Relaxed structures: P-6m2 LiPd(0001) on P6/mmm BaAg5(0001)

13 cells of LiPd(0001) on 3 of BaAg5(0001), with [7-5-20] along [1-100]; the film is strained by +1.4% and +1.4% in the plane and −0.6% along its normal. The learned potential PET-MAD placed the film on the substrate, for up to three pairs of terminations. DFT then relaxed up to 6 Å on each side of the interface, with the rest of the substrate held and the rest of the film rigid, and the same atoms of each slab alone.

The interface (45 Ag, 9 Ba, 39 Li and 39 Pd atoms), relaxed in r2SCAN+rVV10:
132
Lattice="0 10.0891 0 -8.7374 -5.0446 0 0 0 38.4" pbc="T T F"
Ag -7.286 -2.521 7.375
Ag -4.372 -2.519 7.376
Ag -2.917 0.004 7.377
Ag -7.285 2.525 7.376
Ag -4.374 2.524 7.375
Ag -1.46 2.525 7.376
Ag -5.829 5.048 7.377
Ag -0.004 5.048 7.377
Ag -1.461 7.569 7.375
Ba -8.736 -5.043 9.472
Ba -5.824 0.001 9.472
Ba -2.912 5.046 9.472
Ag -5.824 -3.359 9.622
Ag -8.733 -1.677 9.622
Ag -2.908 -1.677 9.622
Ag -2.912 1.686 9.622
Ag -5.821 3.367 9.622
Ag 0.001 6.73 9.622
Ag -7.281 -2.522 11.872
Ag -4.369 -2.522 11.872
Ag -2.912 0 11.872
Ag -7.281 2.522 11.872
Ag -4.369 2.522 11.872
Ag -1.456 2.522 11.872
Ag -5.825 5.045 11.872
Ag 0 5.045 11.872
Ag -1.456 7.567 11.872
Ag -8.721 -1.684 14.135
Ba -5.825 -0.001 14.068
Ba -0.001 0.011 14.124
Ag -2.922 1.673 14.144
Ba -2.912 5.041 14.071
Ag -5.834 6.71 14.145
Ag -5.839 3.364 14.156
Ag -0.015 6.757 14.162
Ag -2.884 8.412 14.158
Ag -7.288 -2.551 16.416
Ag -4.386 -2.499 16.372
Ag -2.89 0.027 16.442
Ag -4.357 2.544 16.379
Ag -1.428 2.516 16.407
Ag -5.856 5.041 16.446
Ag -0.013 5.036 16.368
Ag -7.309 2.536 16.465
Ag -1.467 7.593 16.486
Ba -5.847 0.077 18.392
Ba -2.948 5.117 18.412
Ba -0.01 9.996 18.612
Ag -5.803 -3.288 18.72
Ag -8.663 -1.684 18.704
Ag -3.151 -1.603 18.738
Ag -2.883 1.872 18.707
Ag -5.688 3.32 18.742
Ag -0.07 6.483 18.756
Pd -5.032 -1.219 20.945
Pd -7.731 -0.302 20.928
Pd -3.74 3.49 20.931
Pd -7.19 -3.014 20.995
Pd -5.706 1.615 20.995
Pd -1.144 2.68 20.991
Pd -1.606 5.447 21.021
Pd -4.305 6.242 20.986
Pd -3.053 0.655 21.05
Pd -8.318 2.464 21.134
Pd -6.398 4.442 21.067
Pd -2.229 8.107 21.165
Pd -0.375 0.053 21.348
Li -5.529 -2.707 22.998
Li -8.25 -1.875 23.013
Li -6.157 0.022 23.017
Li -4.136 1.953 23.016
Li -2.163 3.933 23.034
Li -4.799 4.694 23.038
Li -0.091 5.897 23.044
Li -3.478 -0.801 23.079
Li -6.783 2.798 23.083
Li -2.802 6.601 23.095
Li -1.534 1.233 23.156
Li -7.492 5.511 23.166
Li -0.771 8.553 23.219
Pd -7.061 -3.052 25.127
Pd -5.051 -1.138 25.109
Pd -7.728 -0.355 25.102
Pd -3.043 0.802 25.138
Pd -5.71 1.576 25.112
Pd -1.013 2.761 25.125
Pd -3.699 3.52 25.105
Pd -6.376 4.303 25.138
Pd -1.678 5.46 25.117
Pd -4.378 6.24 25.109
Pd -0.339 0.043 25.172
Pd -8.386 2.351 25.152
Pd -2.364 8.173 25.154
Li -5.495 -2.676 27.154
Li -8.183 -1.9 27.154
Li -3.478 -0.735 27.154
Li -6.167 0.041 27.154
Li -1.462 1.205 27.154
Li -4.15 1.981 27.154
Li -6.839 2.757 27.154
Li -2.134 3.921 27.154
Li -4.823 4.697 27.154
Li -7.511 5.473 27.154
Li -0.118 5.861 27.154
Li -2.806 6.637 27.154
Li -0.79 8.578 27.154
Pd -7.066 -3.067 29.201
Pd -5.05 -1.127 29.201
Pd -7.738 -0.351 29.201
Pd -0.345 0.037 29.201
Pd -3.034 0.813 29.201
Pd -5.722 1.589 29.201
Pd -8.41 2.365 29.201
Pd -1.017 2.753 29.201
Pd -3.706 3.529 29.201
Pd -6.394 4.305 29.201
Pd -1.689 5.47 29.201
Pd -4.378 6.246 29.201
Pd -2.361 8.186 29.201
Li -5.497 -2.68 31.086
Li -8.185 -1.904 31.086
Li -3.48 -0.74 31.086
Li -6.169 0.036 31.086
Li -1.464 1.2 31.086
Li -4.152 1.976 31.086
Li -6.841 2.752 31.086
Li -2.136 3.916 31.086
Li -4.824 4.692 31.086
Li -7.513 5.468 31.086
Li -0.12 5.856 31.086
Li -2.808 6.633 31.086
Li -0.792 8.573 31.086

The strained slab of P-6m2 LiPd(0001) alone (39 Li and 39 Pd atoms), relaxed in r2SCAN+rVV10:
78
Lattice="0 10.0891 0 -8.7374 -5.0446 0 0 0 23.04" pbc="T T F"
Pd -7.065 -3.07 6.535
Pd -5.048 -1.129 6.535
Pd -7.736 -0.352 6.535
Pd -0.341 0.035 6.535
Pd -3.029 0.811 6.535
Pd -5.72 1.587 6.536
Pd -8.409 2.365 6.536
Pd -1.014 2.75 6.535
Pd -3.703 3.528 6.534
Pd -6.393 4.304 6.535
Pd -1.686 5.469 6.536
Pd -4.375 6.245 6.535
Pd -2.358 8.186 6.536
Li -5.5 -2.681 8.504
Li -8.188 -1.903 8.504
Li -3.481 -0.743 8.503
Li -6.169 0.035 8.504
Li -1.467 1.201 8.505
Li -4.152 1.974 8.503
Li -6.839 2.753 8.504
Li -2.136 3.919 8.504
Li -4.824 4.691 8.504
Li -7.512 5.47 8.505
Li -0.118 5.859 8.504
Li -2.81 6.632 8.505
Li -0.791 8.573 8.507
Pd -7.065 -3.065 10.578
Pd -5.049 -1.125 10.579
Pd -7.737 -0.349 10.579
Pd -0.344 0.039 10.578
Pd -3.033 0.815 10.578
Pd -5.72 1.591 10.579
Pd -8.408 2.367 10.578
Pd -1.016 2.755 10.578
Pd -3.704 3.531 10.578
Pd -6.393 4.308 10.578
Pd -1.688 5.471 10.578
Pd -4.376 6.248 10.578
Pd -2.36 8.188 10.578
Li -5.496 -2.678 12.574
Li -8.185 -1.902 12.574
Li -3.48 -0.738 12.574
Li -6.168 0.038 12.574
Li -1.464 1.203 12.574
Li -4.152 1.979 12.574
Li -6.84 2.755 12.574
Li -2.136 3.919 12.574
Li -4.824 4.695 12.574
Li -7.513 5.471 12.574
Li -0.119 5.859 12.574
Li -2.808 6.635 12.574
Li -0.792 8.575 12.574
Pd -7.068 -3.07 14.621
Pd -5.051 -1.129 14.621
Pd -7.74 -0.353 14.621
Pd -0.347 0.035 14.621
Pd -3.035 0.811 14.621
Pd -5.723 1.587 14.621
Pd -8.412 2.363 14.621
Pd -1.019 2.751 14.621
Pd -3.707 3.527 14.621
Pd -6.396 4.303 14.621
Pd -1.691 5.467 14.621
Pd -4.379 6.244 14.621
Pd -2.363 8.184 14.621
Li -5.498 -2.683 16.506
Li -8.187 -1.907 16.506
Li -3.482 -0.742 16.506
Li -6.17 0.034 16.506
Li -1.466 1.198 16.506
Li -4.154 1.974 16.506
Li -6.842 2.75 16.506
Li -2.138 3.914 16.506
Li -4.826 4.69 16.506
Li -7.514 5.466 16.506
Li -0.121 5.854 16.506
Li -2.81 6.63 16.506
Li -0.793 8.571 16.506

The interface (45 Ag, 9 Ba, 39 Li and 39 Pd atoms), relaxed in r2SCAN+rVV10:
132
Lattice="0 10.0891 0 -8.7374 -5.0446 0 0 0 38.4" pbc="T T F"
Ba -8.735 -5.037 7.329
Ba -5.823 0.008 7.329
Ba -2.91 5.052 7.329
Ag -5.831 -3.357 7.518
Ag -8.732 -1.671 7.513
Ag -2.907 -1.671 7.513
Ag -2.918 1.688 7.518
Ag -5.819 3.373 7.513
Ag -0.006 6.732 7.518
Ag -7.276 -2.517 9.791
Ag -4.365 -2.518 9.787
Ag -8.727 0 9.793
Ag -2.902 0 9.793
Ag -7.277 2.526 9.787
Ag -4.364 2.528 9.791
Ag -1.452 2.526 9.787
Ag -5.814 5.045 9.793
Ag -1.451 7.572 9.791
Ag -5.825 -3.363 12.063
Ag -2.912 -1.681 12.063
Ba -5.825 0 12.063
Ba 0 0 12.063
Ag -2.912 1.682 12.063
Ag -5.825 3.363 12.063
Ag 0 3.363 12.063
Ba -2.912 5.045 12.063
Ag 0 6.726 12.063
Ag -7.28 -2.524 14.3
Ag -4.366 -2.515 14.336
Ag -2.904 -0.003 14.339
Ag -7.279 2.516 14.335
Ag -4.365 2.522 14.328
Ag -1.463 2.523 14.317
Ag -5.832 5.047 14.33
Ag -0.002 5.047 14.317
Ag -1.459 7.568 14.334
Ag -8.726 -1.698 16.53
Ag -5.857 -3.331 16.556
Ag -2.903 -1.675 16.597
Ag -2.891 1.679 16.576
Ag -5.82 3.367 16.566
Ag -0.007 6.703 16.571
Ba -2.932 5.073 16.885
Ba -5.781 0.012 16.964
Ba -0.012 10.04 16.995
Ag -7.336 -2.53 18.819
Ag -4.435 -2.452 18.84
Ag -8.69 -0.056 18.802
Ag -7.192 2.367 18.797
Ag -1.444 2.577 18.805
Ag -4.264 2.731 18.817
Ag -5.976 5.089 18.786
Ag -2.821 0.013 18.855
Ag -1.511 7.419 18.858
Pd -8.059 -4.446 20.959
Pd -6.735 0.181 20.964
Pd -2.674 4.066 20.974
Pd -6 -2.613 21.143
Pd -4.097 -0.651 21.137
Pd -2.08 1.364 21.142
Pd -0.006 3.311 21.068
Pd -3.28 6.751 21.13
Pd -1.355 8.825 21.148
Pd -0.636 6.089 21.15
Pd -4.776 2.052 21.285
Pd -7.397 2.996 21.313
Pd -5.282 4.772 21.274
Li -7.157 -1.36 23.076
Li -7.801 1.333 23.143
Li -0.442 1.743 23.077
Li -3.147 2.573 23.134
Li -1.133 4.477 23.089
Li -6.531 5.968 23.13
Li -4.462 -2.194 23.157
Li -2.534 -0.166 23.159
Li -5.188 0.511 23.17
Li -8.561 4.139 23.172
Li -3.748 5.252 23.165
Li -1.75 7.236 23.159
Li -5.816 3.285 23.255
Pd -8.057 -4.46 25.207
Pd -6.045 -2.532 25.186
Pd -8.728 -1.754 25.17
Pd -4.028 -0.601 25.215
Pd -6.721 0.177 25.208
Pd -2.002 1.353 25.189
Pd -4.689 2.111 25.215
Pd -7.397 2.903 25.214
Pd -2.672 4.061 25.205
Pd -5.362 4.85 25.214
Pd -0.663 6.002 25.193
Pd -3.342 6.782 25.213
Pd -1.343 8.732 25.217
Li -4.477 -2.134 27.225
Li -7.165 -1.358 27.225
Li -2.461 -0.194 27.225
Li -5.149 0.582 27.225
Li -7.837 1.358 27.225
Li -0.444 1.746 27.225
Li -3.133 2.522 27.225
Li -5.821 3.298 27.225
Li -8.509 4.074 27.225
Li -1.116 4.462 27.225
Li -3.805 5.238 27.225
Li -6.493 6.014 27.225
Li -1.788 7.179 27.225
Pd -8.065 -4.466 29.272
Pd -6.048 -2.526 29.272
Pd -4.032 -0.586 29.272
Pd -6.72 0.19 29.272
Pd -2.016 1.354 29.272
Pd -4.704 2.131 29.272
Pd -7.393 2.907 29.272
Pd 0.001 3.295 29.272
Pd -2.688 4.071 29.272
Pd -5.376 4.847 29.272
Pd -0.671 6.011 29.272
Pd -3.36 6.787 29.272
Pd -1.343 8.727 29.272
Li -4.479 -2.139 31.157
Li -7.167 -1.363 31.157
Li -2.462 -0.199 31.157
Li -5.151 0.577 31.157
Li -7.839 1.353 31.157
Li -0.446 1.741 31.157
Li -3.134 2.517 31.157
Li -5.823 3.293 31.157
Li -8.511 4.07 31.157
Li -1.118 4.458 31.157
Li -3.807 5.234 31.157
Li -6.495 6.01 31.157
Li -1.79 7.174 31.157

The interface (45 Ag, 9 Ba, 39 Li and 39 Pd atoms), relaxed in r2SCAN+rVV10:
132
Lattice="0 10.0891 0 -8.7374 -5.0446 0 0 0 38.4" pbc="T T F"
Ba -8.735 -5.037 7.307
Ba -5.823 0.008 7.307
Ba -2.91 5.052 7.307
Ag -5.831 -3.357 7.497
Ag -8.732 -1.671 7.491
Ag -2.907 -1.671 7.491
Ag -2.918 1.688 7.497
Ag -5.819 3.373 7.491
Ag -0.006 6.732 7.497
Ag -7.276 -2.517 9.769
Ag -4.365 -2.518 9.765
Ag -8.727 0 9.771
Ag -2.902 0 9.771
Ag -7.277 2.526 9.765
Ag -4.364 2.528 9.769
Ag -1.452 2.526 9.765
Ag -5.814 5.045 9.771
Ag -1.451 7.572 9.769
Ag -5.825 -3.363 12.041
Ag -2.912 -1.681 12.041
Ba -5.825 0 12.041
Ba 0 0 12.041
Ag -2.912 1.682 12.041
Ag -5.825 3.363 12.041
Ag 0 3.363 12.041
Ba -2.912 5.045 12.041
Ag 0 6.726 12.041
Ag -7.283 -2.514 14.286
Ag -4.365 -2.518 14.31
Ag -2.911 -0.004 14.308
Ag -7.276 2.526 14.314
Ag -4.369 2.522 14.289
Ag -1.46 2.523 14.302
Ag -5.821 5.051 14.31
Ag 0 5.051 14.306
Ag -1.45 7.567 14.293
Ag -5.857 -3.318 16.534
Ag -8.736 -1.686 16.527
Ag -2.933 1.687 16.532
Ag -5.786 3.364 16.544
Ag -0.009 6.742 16.549
Ag -2.872 8.387 16.546
Ba -5.825 0.01 16.809
Ba -8.723 5.039 16.776
Ba -2.914 5.06 16.809
Ag -7.346 -2.499 18.809
Ag -4.399 -2.453 18.825
Ag -2.877 -0.03 18.828
Ag -7.199 2.503 18.836
Ag -4.335 2.542 18.821
Ag -1.485 2.493 18.825
Ag -0.045 5.038 18.824
Ag -5.791 5.117 18.806
Ag -1.412 7.553 18.846
Li -8.713 -4.662 20.807
Li -4.651 -0.783 21.001
Li -7.278 -0.048 21.015
Li -3.262 3.847 20.982
Li -6.483 -2.889 21.137
Li -2.661 1.275 21.083
Li -5.404 1.896 21.105
Li -0.427 3.128 21.091
Li -1.302 5.8 21.086
Li -3.957 6.465 21.1
Li -2.113 8.579 21.119
Li -8.216 2.647 21.151
Li -6.047 4.426 21.193
Pd -8.214 -3.183 23.032
Pd -6.222 -1.215 23.034
Pd -1.503 -0.028 23.02
Pd -4.2 0.708 23.036
Pd -2.143 2.686 23.044
Pd -3.57 -2.008 23.066
Pd -6.901 1.508 23.057
Pd -4.829 3.411 23.082
Pd -7.6 4.215 23.062
Pd -0.15 4.63 23.061
Pd -2.848 5.358 23.061
Pd -5.529 6.109 23.104
Pd -0.894 7.332 23.099
Li -8.694 -4.692 25.113
Li -6.67 -2.759 25.103
Li -4.667 -0.815 25.109
Li -7.339 -0.04 25.113
Li -2.643 1.136 25.091
Li -5.333 1.89 25.11
Li -8.027 2.674 25.115
Li -0.605 3.062 25.099
Li -3.303 3.836 25.124
Li -6.011 4.59 25.115
Li -1.294 5.779 25.124
Li -3.973 6.552 25.125
Li -1.984 8.527 25.107
Pd -8.235 -3.154 27.127
Pd -3.53 -1.99 27.127
Pd -6.219 -1.214 27.127
Pd -1.514 -0.049 27.127
Pd -4.202 0.727 27.127
Pd -6.891 1.503 27.127
Pd -2.186 2.667 27.127
Pd -4.875 3.443 27.127
Pd -7.563 4.219 27.127
Pd -0.17 4.607 27.127
Pd -2.858 5.383 27.127
Pd -5.547 6.159 27.127
Pd -0.842 7.323 27.127
Li -8.688 -4.714 29.197
Li -6.672 -2.774 29.197
Li -4.655 -0.833 29.197
Li -7.344 -0.057 29.197
Li -2.639 1.107 29.197
Li -5.327 1.883 29.197
Li -8.016 2.659 29.197
Li -0.623 3.047 29.197
Li -3.311 3.823 29.197
Li -6 4.599 29.197
Li -1.295 5.763 29.197
Li -3.983 6.539 29.197
Li -1.967 8.48 29.197
Pd -8.239 -3.16 31.16
Pd -3.535 -1.996 31.16
Pd -6.223 -1.22 31.16
Pd -1.518 -0.055 31.16
Pd -4.207 0.721 31.16
Pd -6.895 1.497 31.16
Pd -2.191 2.661 31.16
Pd -4.879 3.437 31.16
Pd -7.567 4.213 31.16
Pd -0.174 4.601 31.16
Pd -2.863 5.377 31.16
Pd -5.551 6.153 31.16
Pd -0.846 7.317 31.16

The strained slab of P-6m2 LiPd(0001) alone (39 Li and 39 Pd atoms), relaxed in r2SCAN+rVV10:
78
Lattice="0 10.0891 0 -8.7374 -5.0446 0 0 0 23.04" pbc="T T F"
Li -8.689 -4.681 6.484
Li -6.672 -2.741 6.484
Li -4.656 -0.8 6.483
Li -7.345 -0.024 6.483
Li -2.64 1.141 6.483
Li -5.328 1.916 6.483
Li -8.018 2.692 6.483
Li -0.623 3.08 6.484
Li -3.312 3.856 6.484
Li -6.001 4.632 6.484
Li -1.296 5.796 6.484
Li -3.984 6.572 6.484
Li -1.968 8.513 6.484
Pd -8.229 -3.148 8.401
Pd -3.525 -1.984 8.401
Pd -6.213 -1.208 8.401
Pd -1.509 -0.044 8.401
Pd -4.197 0.732 8.401
Pd -6.885 1.508 8.401
Pd -2.18 2.672 8.401
Pd -4.869 3.448 8.401
Pd -7.558 4.224 8.401
Pd -0.164 4.613 8.401
Pd -2.853 5.388 8.402
Pd -5.541 6.164 8.402
Pd -0.836 7.329 8.401
Li -8.688 -4.683 10.468
Li -6.671 -2.742 10.468
Li -4.655 -0.802 10.468
Li -7.343 -0.026 10.468
Li -2.639 1.138 10.468
Li -5.327 1.914 10.468
Li -8.015 2.69 10.468
Li -0.622 3.079 10.468
Li -3.311 3.854 10.468
Li -5.999 4.63 10.468
Li -1.294 5.795 10.468
Li -3.983 6.571 10.468
Li -1.966 8.511 10.468
Pd -8.236 -3.135 12.469
Pd -3.531 -1.971 12.469
Pd -6.22 -1.195 12.469
Pd -1.515 -0.03 12.469
Pd -4.204 0.746 12.469
Pd -6.892 1.522 12.469
Pd -2.187 2.686 12.469
Pd -4.876 3.462 12.469
Pd -7.564 4.238 12.469
Pd -0.171 4.626 12.469
Pd -2.859 5.402 12.469
Pd -5.548 6.178 12.469
Pd -0.843 7.342 12.469
Li -8.689 -4.695 14.539
Li -6.673 -2.755 14.539
Li -4.657 -0.815 14.539
Li -7.345 -0.038 14.539
Li -2.64 1.126 14.539
Li -5.329 1.902 14.539
Li -8.017 2.678 14.539
Li -0.624 3.066 14.539
Li -3.312 3.842 14.539
Li -6.001 4.618 14.539
Li -1.296 5.782 14.539
Li -3.984 6.558 14.539
Li -1.968 8.498 14.539
Pd -8.241 -3.141 16.503
Pd -3.536 -1.977 16.503
Pd -6.224 -1.2 16.503
Pd -1.52 -0.036 16.503
Pd -4.208 0.74 16.503
Pd -6.896 1.516 16.503
Pd -2.192 2.68 16.503
Pd -4.88 3.456 16.503
Pd -7.568 4.232 16.503
Pd -0.175 4.62 16.503
Pd -2.864 5.396 16.503
Pd -5.552 6.172 16.503
Pd -0.847 7.336 16.503
